Relaxed surfaces of ZrSbCa (I4/mmm)

Miller indices refer to the conventional cell with roughly a = 4.4 Å, c = 16.6 Å. A slab's termination, or an adsorbate's site, needn't be the most stable one. Unless it was free, the lattice is the bulk crystal's, which may come from another functional.

A (001) slab (4 Ca, 4 Sb and 4 Zr atoms), relaxed in r2SCAN:
12
Lattice="4.3915 0 0 0 4.3915 0 0 0 29.1863" pbc="T T F"
Ca 0 0 7.572
Sb 2.196 2.196 8.225
Zr 2.196 0 10.394
Zr 0 2.196 10.394
Sb 2.196 2.196 12.558
Ca 0 0 13.303
Ca 2.196 2.196 15.883
Sb 0 0 16.628
Zr 2.196 0 18.792
Zr 0 2.196 18.792
Sb 0 0 20.961
Ca 2.196 2.196 21.614
